Relaxed structures from a DFT study of interstitial H in amorphous Ga-Zn oxide (Ga:Zn = 5:1)

They can include metastable forms and reference structures, such as a clean host or a free molecule. Learned potentials proposed many of the starting structures, and made any amorphous part.

A periodic cell (Ga60HO102Zn12, charge +1), relaxed in HSE06:
175
Lattice="12.8936 0 0 0 12.8936 0 0 0 12.8936" pbc="T T T"
O 5.986 0.129 0.008
O 11.948 2.526 0.078
O 2.144 2.906 0.055
O 9.344 1.106 0.152
Ga 7.49 1.184 0.246
O 0.517 4.956 0.244
O 3.792 11.648 0.196
Zn 7.219 7.631 0.336
O 1.074 -0.001 0.396
O 3.576 5.543 0.516
O 0.216 7.534 0.47
Ga 5.363 5.064 0.616
O 3.359 8.699 0.563
Ga 12.25 9.363 0.618
Zn 10.086 12.293 0.808
Ga 2.157 4.593 1.02
O 11.545 11.086 0.98
O 7.892 9.371 1.155
O 11.091 5.834 1.319
O 10.696 8.356 1.264
O 8.563 4.024 1.357
O 6 6.658 1.36
Ga 4.934 12.343 1.424
Zn 2.265 1.04 1.53
O 0.842 10.105 1.564
Ga 0.17 11.883 1.731
O 5.586 3.761 1.779
Ga 12.16 2.211 1.87
Ga 12.829 6.364 1.894
Ga 2.448 9.317 1.998
O 7.279 1.434 2.078
O 11.61 0.469 2.227
Ga 9.994 4.697 2.248
O 3.937 0.718 2.346
O 8.858 11.924 2.29
Ga 7.204 3.274 2.36
O 1.018 2.253 2.54
O 1.409 5.279 2.563
Ga 8.477 10.177 2.725
O 11.242 3.47 2.845
O 5.816 11.858 2.946
Ga 10.448 7.562 3.01
Ga 5.745 6.809 3.103
O 1.915 7.955 3.127
O 3.436 10.35 3.124
Ga 7.879 0.188 3.333
O 1.116 12.47 3.366
O 9.529 5.98 3.513
O 12.235 7.257 3.501
Ga 2.52 6.313 3.604
O 4.245 5.872 3.74
O 9.542 8.991 3.689
O 6.025 8.468 3.825
Zn 5.167 10.207 3.94
Ga 4.797 0.345 4.003
Ga 11.001 0.337 3.96
Ga 0.981 1.251 4.132
O 7.583 3.436 4.139
O 9.357 1.121 4.23
Zn 2.245 11.122 4.408
O 8.013 10.799 4.465
Zn 11.878 3.487 4.648
O 6.62 6.05 4.561
Ga 0.663 8.085 4.629
O 4.704 2.111 4.716
O 0.631 9.949 4.729
O 6.707 0.454 4.782
O 12.176 1.533 4.823
Zn 8.383 5.165 4.945
O 11.059 11.864 5.128
O 1.702 6.565 5.212
O 3.722 12.325 5.227
Ga 6.441 2.473 5.254
Ga 4.88 5.379 5.469
Ga 6.567 7.794 5.475
Ga 9.134 9.545 5.495
O 1.877 1.865 5.648
Ga 9.351 2.201 5.741
Ga 12.126 10.51 5.727
O 10.202 3.839 5.756
O 5.88 10.257 5.888
O 3.155 4.474 5.995
Ga 7.176 11.649 5.966
Ga 3.6 2.687 6.099
O 12.772 4.419 6.074
O 10.887 9.182 6.118
O 8.2 8.042 6.181
O 5.609 3.919 6.354
Ga 1.506 5.226 6.43
O 5.105 7.008 6.388
O 3.106 9.636 6.513
O 7.731 2.512 6.563
O 0.415 8.115 6.658
O 8.019 5.396 6.926
O 8.675 10.806 6.877
Ga 11.212 4.781 7.031
Ga 3.735 12.7 7.029
Zn 11.121 12.772 7.003
O 10.661 6.536 7.135
O 9.716 1.113 7.207
Ga 1.176 1.427 7.33
Ga 4.721 9.945 7.274
Ga 11.639 8.097 7.439
O 12.327 11.267 7.408
O 6.863 12.861 7.375
O 4.016 1.567 7.512
Ga 1.976 8.646 7.49
O 1.947 12.629 7.573
Ga 8.872 6.813 7.741
Ga 6.844 4.259 7.752
O 12.387 1.129 7.99
Ga 8.053 1.305 8.043
O 1.161 5.364 8.225
Ga 4.79 7.043 8.213
O 4.634 11.57 8.152
O 2.95 7.264 8.285
O 1.788 2.698 8.503
O 5.438 8.729 8.522
Ga 8.608 10.104 8.538
Ga 0.869 11.47 8.505
O 11.492 4.284 8.801
O 5.705 5.522 8.802
O 8.833 8.332 8.817
O 7.23 2.881 8.949
O 1.472 9.786 8.902
Ga 6.272 12.2 9.013
Ga 0.442 3.84 9.16
O 11.87 8.469 9.167
O 7.093 10.61 9.431
Zn 3.43 1.86 9.469
O 8.997 5.866 9.483
Ga 2.09 6.201 9.6
O 10.015 10.839 9.604
O 8.079 0.344 9.659
Ga 12.312 0.911 9.815
O 5.505 0.613 10.072
O 0.495 12.336 10.143
Ga 10.442 5.027 10.195
Ga 5.827 9.391 10.299
Ga 6.333 2.233 10.427
O 4.672 3.103 10.378
Ga 5.04 4.886 10.438
Ga 10.94 9.392 10.383
O 12.892 2.491 10.495
Ga 9.376 12.337 10.541
O 3.529 5.83 10.631
Zn 8.489 7.38 10.607
Ga 1.001 9.257 10.624
O 10.726 0.742 10.715
O 0.857 4.848 10.71
O 1.361 7.452 10.814
O 5.003 10.922 10.971
O 3.045 0.572 11.069
O 4.414 8.48 11.118
O 9.811 3.74 11.347
O 11.306 6.262 11.379
O 7.177 8.706 11.469
O 2.083 10.489 11.472
Ga 4.685 12.633 11.549
O 9.797 8.663 11.635
O 12.355 9.601 11.58
Ga 1.716 12.298 11.656
Ga 0.205 6.372 11.838
O 6.17 5.172 11.86
Ga 10.384 2.136 11.968
O 7.218 2.563 11.972
Ga 0.421 3.416 12.022
Ga 3.763 9.962 12.125
O 8.913 11.535 12.121
Zn 3.553 7.15 12.199
H 2.877 2.766 12.33
Zn 8.117 4.424 12.29
Ga 8.462 9.816 12.338
O 8.627 6.427 12.519
Ga 10.343 7.032 12.85

A periodic cell (Ga60HO102Zn12, charge +1), relaxed in r2SCAN:
175
Lattice="12.8936 0 0 0 12.8936 0 0 0 12.8936" pbc="T T T"
O 5.892 0.112 0.008
O 11.878 2.611 0.102
O 3.676 11.637 0.12
O 9.289 1.096 0.164
O 2.099 2.921 0.224
Ga 7.417 1.153 0.259
O 0.571 5.069 0.267
Zn 7.213 7.638 0.315
O 0.178 7.571 0.431
O 1.064 12.881 0.423
Ga 5.352 5.043 0.632
O 3.592 5.611 0.619
O 3.453 8.689 0.558
Ga 12.258 9.364 0.619
Zn 10.115 12.312 0.827
O 11.549 11.076 1.048
Ga 2.204 4.547 1.053
O 7.858 9.373 1.143
O 8.577 4.013 1.343
O 11.082 5.827 1.283
O 6.039 6.64 1.347
O 10.651 8.378 1.263
Zn 2.254 1.311 1.367
Ga 4.785 12.324 1.413
O 0.883 10.107 1.536
O 5.593 3.763 1.82
Ga 12.861 6.319 1.823
Ga 0.199 11.878 1.777
Ga 12.126 2.219 1.894
Ga 2.488 9.322 1.965
O 7.23 1.426 2.085
O 11.553 0.481 2.222
Ga 9.997 4.709 2.248
O 8.812 11.92 2.228
O 3.801 0.697 2.344
Ga 7.224 3.268 2.364
O 0.939 2.212 2.642
O 1.418 5.243 2.602
Ga 8.487 10.173 2.704
O 11.224 3.48 2.892
O 5.782 11.915 2.913
Ga 10.46 7.575 2.998
Ga 5.781 6.818 3.085
O 1.956 7.957 3.09
O 3.469 10.391 3.08
Ga 7.812 0.138 3.313
O 9.532 6.001 3.509
O 12.252 7.236 3.456
O 0.992 12.371 3.491
Ga 2.554 6.307 3.561
O 4.283 5.877 3.738
O 9.558 9.014 3.699
O 6.079 8.494 3.792
Zn 5.204 10.233 3.906
Ga 10.957 0.308 3.959
Ga 4.737 0.386 3.972
O 7.609 3.428 4.148
O 9.309 1.095 4.205
Ga 0.932 1.179 4.181
O 8.02 10.862 4.437
Zn 2.267 11.082 4.418
O 6.674 6.058 4.537
Ga 0.668 8.053 4.576
O 4.678 2.153 4.698
Zn 11.917 3.456 4.673
O 0.652 9.901 4.721
O 6.665 0.472 4.792
O 12.114 1.479 4.915
Zn 8.419 5.157 4.941
O 10.973 11.801 5.095
O 1.748 6.587 5.19
O 3.676 12.364 5.217
Ga 6.43 2.483 5.259
Ga 6.641 7.795 5.431
Ga 4.906 5.391 5.459
Ga 9.17 9.619 5.491
O 1.827 1.87 5.684
Ga 9.338 2.21 5.686
O 10.194 3.864 5.73
Ga 12.137 10.52 5.671
O 5.885 10.33 5.839
Ga 7.175 11.717 5.948
O 3.158 4.499 6.022
Ga 3.554 2.7 6.08
O 12.787 4.408 6.128
O 10.907 9.199 6.144
O 8.238 8.097 6.196
O 5.154 7.044 6.34
O 5.634 3.948 6.359
Ga 1.51 5.273 6.422
O 3.125 9.685 6.414
O 7.739 2.538 6.561
O 0.434 8.06 6.663
O 8.041 5.441 6.918
O 8.674 10.865 6.868
Ga 11.183 4.786 7.027
Ga 3.72 12.728 7.019
Zn 11.144 12.801 6.994
O 9.735 1.13 7.169
O 10.704 6.56 7.191
Ga 4.734 9.986 7.215
O 12.39 11.33 7.322
O 6.878 0.014 7.39
Ga 1.13 1.441 7.374
Ga 2.01 8.671 7.388
O 4.012 1.6 7.5
Ga 11.677 8.138 7.472
O 1.96 12.676 7.648
Ga 8.896 6.869 7.734
Ga 6.88 4.284 7.753
Ga 8.09 1.345 8.044
O 12.37 1.149 8.121
O 4.633 11.59 8.133
Ga 4.897 7.091 8.159
O 3.053 7.324 8.202
O 1.186 5.471 8.251
O 1.736 2.744 8.53
O 5.508 8.788 8.46
Ga 8.62 10.166 8.533
Ga 0.898 11.431 8.487
O 11.477 4.232 8.795
O 5.723 5.568 8.817
O 8.936 8.399 8.824
O 1.555 9.758 8.844
O 7.295 2.923 8.96
Ga 6.265 12.223 9.001
Ga 0.455 3.951 9.072
O 11.956 8.633 9.188
Zn 3.498 1.844 9.442
O 8.997 5.897 9.463
Ga 2.208 6.356 9.519
O 7.112 10.655 9.46
O 10.028 10.934 9.589
O 8.075 0.426 9.694
Ga 12.351 0.755 9.915
O 5.472 0.618 10.068
O 4.73 3.111 10.248
Ga 10.44 5.047 10.201
O 0.431 12.113 10.172
Ga 5.822 9.386 10.269
Ga 6.373 2.23 10.41
Ga 5.001 4.891 10.427
Ga 10.893 9.463 10.399
Ga 0.859 9.21 10.512
Zn 8.489 7.397 10.6
Ga 9.372 12.406 10.568
O 3.406 5.712 10.692
O 1.268 7.395 10.725
O 10.742 0.823 10.759
O 0.506 4.595 10.772
H 1.495 1.539 10.888
O 0.58 1.909 10.879
O 2.94 0.475 10.959
O 4.385 8.393 11.016
O 4.958 10.887 10.951
O 9.757 3.767 11.33
O 11.264 6.332 11.339
O 7.151 8.711 11.45
O 2.023 10.342 11.451
Ga 4.62 12.619 11.519
O 9.756 8.695 11.627
O 12.306 9.635 11.594
Ga 1.703 12.142 11.741
Ga 0.166 6.33 11.812
O 6.129 5.179 11.855
Ga 10.304 2.191 12.036
O 7.189 2.563 11.995
Ga 3.727 9.893 12.05
O 8.913 11.56 12.127
Ga 0.519 3.341 12.176
Zn 3.612 7.108 12.236
Zn 8.075 4.447 12.292
Ga 8.425 9.847 12.334
O 8.61 6.431 12.495
Ga 10.326 7.052 12.849

A periodic cell (Ga60HO102Zn12, charge +1), relaxed in HSE06:
175
Lattice="12.8936 0 0 0 12.8936 0 0 0 12.8936" pbc="T T T"
O 5.898 0.131 0.002
O 9.286 1.095 0.144
O 11.884 2.606 0.1
O 3.699 11.648 0.12
Ga 7.42 1.171 0.246
O 2.095 2.935 0.229
O 0.57 5.073 0.258
Zn 7.223 7.65 0.331
O 0.174 7.572 0.423
O 1.081 12.872 0.425
Ga 5.356 5.052 0.627
O 3.598 5.609 0.606
O 3.448 8.703 0.565
Ga 12.256 9.367 0.616
Zn 10.107 12.311 0.835
Ga 2.203 4.563 1.039
O 11.559 11.084 1.038
O 7.88 9.384 1.149
O 8.579 4.024 1.348
O 11.085 5.835 1.285
O 10.664 8.373 1.258
Zn 2.255 1.321 1.368
O 6.034 6.647 1.35
Ga 4.798 12.352 1.405
O 0.877 10.101 1.538
O 5.603 3.775 1.812
Ga 12.859 6.33 1.817
Ga 0.205 11.875 1.769
Ga 12.124 2.221 1.893
Ga 2.479 9.318 1.972
O 7.246 1.44 2.073
O 11.549 0.49 2.223
Ga 10.003 4.715 2.245
O 3.809 0.711 2.34
O 8.825 11.929 2.264
Ga 7.225 3.279 2.361
O 0.934 2.212 2.64
O 1.419 5.258 2.583
Ga 8.497 10.178 2.716
O 11.228 3.488 2.882
O 5.759 11.913 2.91
Ga 10.466 7.574 2.994
Ga 5.759 6.813 3.084
O 1.951 7.955 3.101
O 3.451 10.372 3.099
Ga 7.837 0.18 3.313
O 12.255 7.24 3.45
O 9.538 6.001 3.505
O 0.981 12.378 3.481
Ga 2.54 6.306 3.569
O 4.267 5.879 3.744
O 9.569 9.009 3.694
O 6.05 8.477 3.807
Zn 5.193 10.228 3.907
Ga 10.965 0.318 3.959
Ga 4.735 0.372 3.968
O 7.599 3.426 4.144
O 9.323 1.112 4.214
Ga 0.927 1.182 4.174
O 8.013 10.817 4.446
Zn 2.249 11.088 4.41
O 6.657 6.046 4.526
Ga 0.663 8.056 4.577
O 4.687 2.132 4.706
Zn 11.91 3.463 4.672
O 0.635 9.9 4.733
O 6.682 0.461 4.78
O 12.118 1.493 4.903
Zn 8.409 5.157 4.935
O 10.994 11.826 5.107
O 1.73 6.577 5.19
O 3.666 12.371 5.216
Ga 6.434 2.476 5.255
Ga 6.631 7.768 5.426
Ga 4.898 5.38 5.456
Ga 9.153 9.588 5.492
O 1.82 1.858 5.684
Ga 9.343 2.213 5.702
O 10.201 3.859 5.741
Ga 12.123 10.519 5.681
O 5.867 10.345 5.843
Ga 7.178 11.702 5.942
O 3.153 4.483 6.009
Ga 3.547 2.686 6.064
O 12.786 4.416 6.13
O 10.898 9.197 6.142
O 8.226 8.072 6.182
O 5.155 7.023 6.345
O 5.632 3.942 6.352
Ga 1.512 5.263 6.42
O 3.123 9.684 6.449
O 7.737 2.527 6.553
O 0.433 8.063 6.664
O 8.033 5.433 6.92
O 8.661 10.836 6.867
Ga 11.187 4.788 7.028
Ga 3.708 12.722 7.016
Zn 11.15 12.807 6.993
O 9.74 1.141 7.179
O 10.696 6.556 7.187
Ga 4.736 9.989 7.226
O 12.384 11.319 7.332
O 6.894 0.004 7.384
Ga 1.138 1.432 7.379
Ga 2.001 8.672 7.405
O 3.982 1.594 7.493
Ga 11.671 8.132 7.461
O 1.953 12.665 7.649
Ga 6.867 4.282 7.748
Ga 8.892 6.853 7.739
Ga 8.092 1.339 8.04
O 12.382 1.133 8.128
O 4.638 11.601 8.126
O 1.212 5.459 8.25
Ga 4.893 7.092 8.159
O 3.051 7.33 8.211
O 1.721 2.735 8.537
O 5.494 8.787 8.471
Ga 8.607 10.154 8.535
Ga 0.888 11.429 8.492
O 11.488 4.24 8.793
O 5.715 5.567 8.814
O 8.876 8.382 8.818
O 7.288 2.916 8.944
O 1.524 9.753 8.857
Ga 6.266 12.228 8.991
Ga 0.46 3.958 9.072
O 11.919 8.61 9.176
Zn 3.493 1.862 9.439
O 9.009 5.894 9.466
Ga 2.21 6.359 9.523
O 7.101 10.659 9.451
O 10.012 10.917 9.594
O 8.086 0.422 9.687
Ga 12.363 0.756 9.923
O 5.486 0.62 10.068
O 4.735 3.118 10.241
Ga 10.444 5.041 10.2
O 0.444 12.119 10.177
Ga 5.827 9.396 10.276
Ga 6.372 2.235 10.4
Ga 5.003 4.896 10.427
Ga 10.9 9.46 10.395
Ga 0.882 9.213 10.537
Zn 8.495 7.4 10.602
Ga 9.374 12.401 10.566
O 3.418 5.73 10.686
O 1.259 7.392 10.719
O 10.751 0.815 10.757
O 0.511 4.591 10.771
H 1.501 1.533 10.903
O 0.591 1.905 10.888
O 2.949 0.481 10.966
O 4.401 8.412 11.04
O 4.962 10.895 10.954
O 9.771 3.758 11.326
O 11.264 6.319 11.344
O 7.158 8.727 11.459
O 2.039 10.351 11.458
Ga 4.63 12.625 11.514
O 9.765 8.696 11.623
O 12.314 9.633 11.586
Ga 1.716 12.148 11.739
Ga 0.162 6.33 11.81
O 6.128 5.175 11.854
Ga 10.315 2.183 12.028
O 7.191 2.568 11.979
Ga 3.741 9.907 12.064
O 8.928 11.553 12.124
Ga 0.521 3.343 12.176
Zn 3.623 7.122 12.245
Zn 8.088 4.448 12.29
Ga 8.439 9.845 12.335
O 8.614 6.443 12.498
Ga 10.331 7.052 12.847

A periodic cell (Ga60HO102Zn12, charge +1), relaxed in r2SCAN:
175
Lattice="12.8936 0 0 0 12.8936 0 0 0 12.8936" pbc="T T T"
O 5.934 0.136 0.028
O 11.93 2.566 0.116
O 9.331 1.111 0.196
O 2.061 2.934 0.201
O 0.491 5.059 0.243
O 3.696 11.647 0.207
Ga 7.471 1.178 0.257
Zn 7.223 7.612 0.323
O 0.152 7.605 0.414
O 1.101 0.08 0.562
Ga 5.331 5.053 0.615
O 3.57 5.62 0.564
O 3.428 8.693 0.571
Ga 12.256 9.404 0.604
Zn 10.108 12.308 0.816
Ga 2.163 4.584 0.992
O 11.572 11.112 1.013
O 7.866 9.359 1.129
O 10.66 8.405 1.245
O 8.55 4.015 1.344
O 11.054 5.859 1.314
O 6.036 6.626 1.36
Ga 4.834 12.416 1.436
Zn 2.283 1.444 1.49
O 0.898 10.146 1.507
O 5.555 3.744 1.779
Ga 12.841 6.341 1.821
Ga 0.195 11.904 1.842
Ga 12.149 2.222 1.901
Ga 2.476 9.321 1.994
O 7.221 1.431 2.078
O 11.593 0.474 2.233
O 8.82 11.917 2.238
Ga 9.973 4.702 2.25
O 3.825 0.739 2.389
Ga 7.184 3.277 2.354
O 1.399 5.259 2.554
O 0.929 2.254 2.728
Ga 8.478 10.163 2.693
O 11.197 3.463 2.878
O 5.767 11.896 2.925
Ga 10.449 7.561 2.974
Ga 5.765 6.797 3.099
O 1.931 7.934 3.082
O 3.437 10.365 3.141
Ga 7.812 0.15 3.304
O 9.501 5.999 3.502
O 12.237 7.234 3.451
Ga 2.535 6.284 3.559
O 0.996 12.369 3.556
O 4.262 5.853 3.736
O 9.552 9.001 3.679
O 6.046 8.474 3.801
Ga 10.938 0.301 3.94
Zn 5.19 10.211 3.905
Ga 4.735 0.362 4.029
O 7.579 3.442 4.133
O 9.301 1.104 4.184
Ga 0.916 1.177 4.241
O 7.98 10.81 4.422
Zn 2.26 11.061 4.489
O 6.634 6.054 4.572
Ga 0.66 8.028 4.586
O 4.674 2.132 4.728
Zn 11.897 3.449 4.65
O 0.624 9.88 4.674
O 6.663 0.456 4.776
O 12.08 1.455 4.94
Zn 8.4 5.17 4.941
O 10.944 11.771 5.045
Ga 6.427 2.48 5.249
O 1.719 6.543 5.182
O 3.694 12.332 5.285
Ga 4.879 5.384 5.476
Ga 6.574 7.805 5.468
Ga 9.14 9.57 5.473
Ga 12.101 10.482 5.617
O 1.859 1.848 5.712
Ga 9.346 2.219 5.669
O 10.19 3.863 5.724
O 5.869 10.264 5.86
Ga 7.162 11.669 5.928
O 3.156 4.483 6.029
Ga 3.598 2.698 6.142
O 12.777 4.374 6.083
O 10.882 9.17 6.126
O 8.203 8.069 6.194
O 5.617 3.927 6.367
Ga 1.495 5.228 6.429
O 5.093 7.032 6.376
O 7.741 2.522 6.536
O 3.075 9.675 6.49
O 0.424 8.07 6.642
O 8.664 10.829 6.845
O 8.034 5.41 6.908
Zn 11.198 12.849 6.874
Ga 11.21 4.755 7.031
O 9.757 1.134 7.143
O 10.678 6.52 7.136
Ga 3.764 12.722 7.091
Ga 4.712 9.953 7.247
O 12.398 11.332 7.239
O 6.874 12.891 7.333
Ga 1.208 1.454 7.407
Ga 11.655 8.079 7.43
Ga 1.984 8.611 7.454
O 4.037 1.589 7.557
Ga 6.873 4.269 7.749
Ga 8.886 6.83 7.722
O 2.002 12.679 7.758
O 12.403 1.148 8.019
Ga 8.103 1.321 7.998
O 1.115 5.386 8.224
Ga 4.807 7.043 8.209
O 4.672 11.555 8.18
O 2.962 7.248 8.27
Ga 0.874 11.411 8.409
O 5.459 8.74 8.489
Ga 8.642 10.117 8.503
O 1.819 2.739 8.559
O 11.475 4.25 8.812
O 5.749 5.546 8.804
O 8.948 8.356 8.814
O 7.322 2.895 8.938
O 1.51 9.771 8.878
Ga 6.35 12.203 8.965
Ga 0.433 3.849 9.199
O 11.944 8.488 9.155
O 7.13 10.602 9.428
Zn 3.402 1.875 9.548
O 8.977 5.865 9.462
O 8.119 0.328 9.599
Ga 2.093 6.184 9.593
O 10.055 10.862 9.569
Ga 12.241 0.965 9.823
O 5.572 0.601 10.035
O 0.248 12.185 10.088
Ga 10.423 5.025 10.193
O 4.74 3.1 10.271
Ga 5.853 9.37 10.269
Ga 10.924 9.367 10.333
Ga 6.385 2.241 10.386
Ga 5.054 4.879 10.425
O 0.027 2.475 10.54
Ga 9.382 12.331 10.534
O 3.535 5.811 10.622
Zn 8.49 7.364 10.594
Ga 1.01 9.255 10.6
O 0.877 4.849 10.723
H 12.674 11.557 10.682
O 10.707 0.754 10.772
O 1.377 7.463 10.808
O 4.404 8.439 11.04
O 3.088 0.468 11.055
O 5.098 10.874 11.097
O 11.289 6.295 11.336
O 9.782 3.751 11.354
O 7.188 8.677 11.44
O 12.357 9.788 11.5
O 2.108 10.479 11.472
Ga 4.778 12.638 11.483
O 9.812 8.674 11.62
Ga 0.192 6.374 11.8
O 6.168 5.167 11.864
Ga 10.366 2.171 12.03
O 7.228 2.546 11.961
Ga 0.517 3.369 12.1
Ga 3.799 9.894 12.097
O 8.91 11.54 12.115
Ga 2.091 12.22 12.138
Zn 3.565 7.126 12.181
Zn 8.094 4.434 12.292
Ga 8.458 9.814 12.323
O 8.631 6.427 12.495
Ga 10.345 7.052 12.839

A periodic cell (Ga60HO102Zn12, charge +1), relaxed in HSE06:
175
Lattice="12.8936 0 0 0 12.8936 0 0 0 12.8936" pbc="T T T"
O 5.942 0.143 0.028
O 11.932 2.564 0.117
O 9.328 1.109 0.176
Ga 7.473 1.19 0.247
O 2.054 2.948 0.197
O 0.489 5.065 0.232
O 3.712 11.645 0.214
Zn 7.232 7.624 0.338
O 0.15 7.609 0.405
O 1.12 0.072 0.562
Ga 5.336 5.06 0.614
O 3.576 5.613 0.554
O 3.419 8.699 0.574
Ga 12.255 9.411 0.604
Zn 10.1 12.308 0.822
Ga 2.158 4.597 0.976
O 11.581 11.122 1.005
O 7.886 9.371 1.135
O 10.674 8.403 1.24
O 8.554 4.027 1.348
O 11.057 5.87 1.316
O 6.029 6.636 1.362
Ga 4.842 12.43 1.434
Zn 2.286 1.455 1.485
O 0.891 10.144 1.512
O 5.569 3.76 1.781
Ga 12.84 6.357 1.815
Ga 0.198 11.909 1.832
Ga 12.149 2.227 1.902
Ga 2.466 9.316 1.997
O 7.24 1.444 2.067
O 11.594 0.483 2.236
Ga 9.98 4.71 2.247
O 8.83 11.926 2.268
O 3.836 0.753 2.382
Ga 7.191 3.288 2.353
O 1.399 5.276 2.533
O 0.93 2.257 2.722
Ga 8.486 10.17 2.704
O 11.204 3.475 2.868
O 5.74 11.892 2.928
Ga 10.455 7.561 2.97
Ga 5.741 6.792 3.098
O 1.925 7.934 3.09
O 3.421 10.345 3.151
Ga 7.847 0.195 3.306
O 12.24 7.241 3.446
O 9.509 6 3.499
O 0.984 12.381 3.547
Ga 2.52 6.284 3.563
O 4.245 5.856 3.742
O 9.56 8.996 3.673
O 6.016 8.454 3.821
Ga 10.957 0.317 3.945
Zn 5.177 10.203 3.913
Ga 4.739 0.349 4.022
O 7.576 3.436 4.129
O 9.324 1.123 4.193
Ga 0.919 1.186 4.233
O 7.976 10.77 4.43
Zn 2.242 11.073 4.47
Zn 11.892 3.462 4.649
O 6.618 6.036 4.558
Ga 0.657 8.032 4.589
O 4.687 2.111 4.736
O 0.611 9.88 4.691
O 6.685 0.447 4.761
O 12.092 1.477 4.924
Zn 8.393 5.168 4.937
O 10.967 11.799 5.058
Ga 6.434 2.473 5.245
O 1.705 6.536 5.181
O 3.684 12.34 5.277
Ga 4.869 5.37 5.472
Ga 6.57 7.766 5.463
Ga 9.124 9.54 5.472
Ga 12.088 10.482 5.627
O 1.855 1.84 5.712
Ga 9.355 2.222 5.686
O 10.197 3.861 5.736
O 5.851 10.29 5.864
Ga 7.166 11.657 5.921
O 3.152 4.465 6.016
Ga 3.594 2.681 6.127
O 12.775 4.392 6.081
O 10.875 9.165 6.117
O 8.192 8.044 6.18
O 5.615 3.918 6.361
Ga 1.499 5.221 6.427
O 5.098 7.005 6.382
O 7.742 2.513 6.529
O 3.079 9.667 6.524
O 0.424 8.068 6.648
O 8.654 10.801 6.843
O 8.023 5.406 6.911
Zn 11.188 12.836 6.89
Ga 11.216 4.762 7.032
O 10.67 6.519 7.137
Ga 3.75 12.712 7.08
O 9.76 1.141 7.154
Ga 4.717 9.956 7.257
O 12.38 11.309 7.257
O 6.89 12.884 7.325
Ga 1.213 1.441 7.408
Ga 11.649 8.078 7.42
O 4.008 1.578 7.548
Ga 1.978 8.611 7.471
Ga 6.859 4.269 7.746
Ga 8.883 6.815 7.73
O 1.989 12.659 7.741
O 12.411 1.126 8.023
Ga 8.103 1.319 7.995
O 1.148 5.363 8.224
Ga 4.801 7.043 8.209
O 4.673 11.565 8.172
O 2.96 7.25 8.279
Ga 0.86 11.408 8.413
O 5.447 8.738 8.499
Ga 8.628 10.107 8.504
O 1.801 2.714 8.576
O 11.487 4.262 8.81
O 5.738 5.542 8.804
O 8.887 8.342 8.808
O 7.314 2.892 8.923
O 1.482 9.768 8.888
Ga 6.348 12.209 8.952
O 11.9 8.475 9.144
Ga 0.438 3.849 9.204
O 7.117 10.608 9.418
O 8.989 5.863 9.466
O 8.125 0.327 9.593
Zn 3.404 1.881 9.55
Ga 2.095 6.183 9.598
O 10.036 10.853 9.571
Ga 12.246 0.967 9.826
O 5.588 0.6 10.037
O 0.249 12.189 10.088
Ga 10.429 5.021 10.193
O 4.748 3.104 10.263
Ga 5.859 9.377 10.276
Ga 10.932 9.379 10.335
Ga 6.388 2.244 10.376
Ga 5.051 4.881 10.427
O 0.008 2.485 10.544
Ga 9.381 12.332 10.531
O 3.539 5.818 10.621
Zn 8.499 7.371 10.598
Ga 1.026 9.261 10.619
O 0.879 4.851 10.72
H 12.687 11.562 10.686
O 10.709 0.751 10.765
O 1.362 7.464 10.798
O 3.107 0.465 11.066
O 4.421 8.448 11.061
O 5.101 10.876 11.103
O 11.287 6.287 11.341
O 9.792 3.746 11.351
O 7.196 8.692 11.448
O 12.365 9.797 11.493
O 2.122 10.482 11.479
Ga 4.795 12.638 11.481
O 9.821 8.68 11.617
Ga 0.187 6.377 11.795
O 7.228 2.547 11.949
O 6.164 5.159 11.864
Ga 10.376 2.166 12.023
Ga 0.512 3.373 12.101
Ga 3.81 9.898 12.108
O 8.923 11.535 12.111
Ga 2.118 12.219 12.147
Zn 3.577 7.131 12.187
Zn 8.104 4.436 12.291
Ga 8.468 9.814 12.325
O 8.635 6.441 12.499
Ga 10.35 7.056 12.837
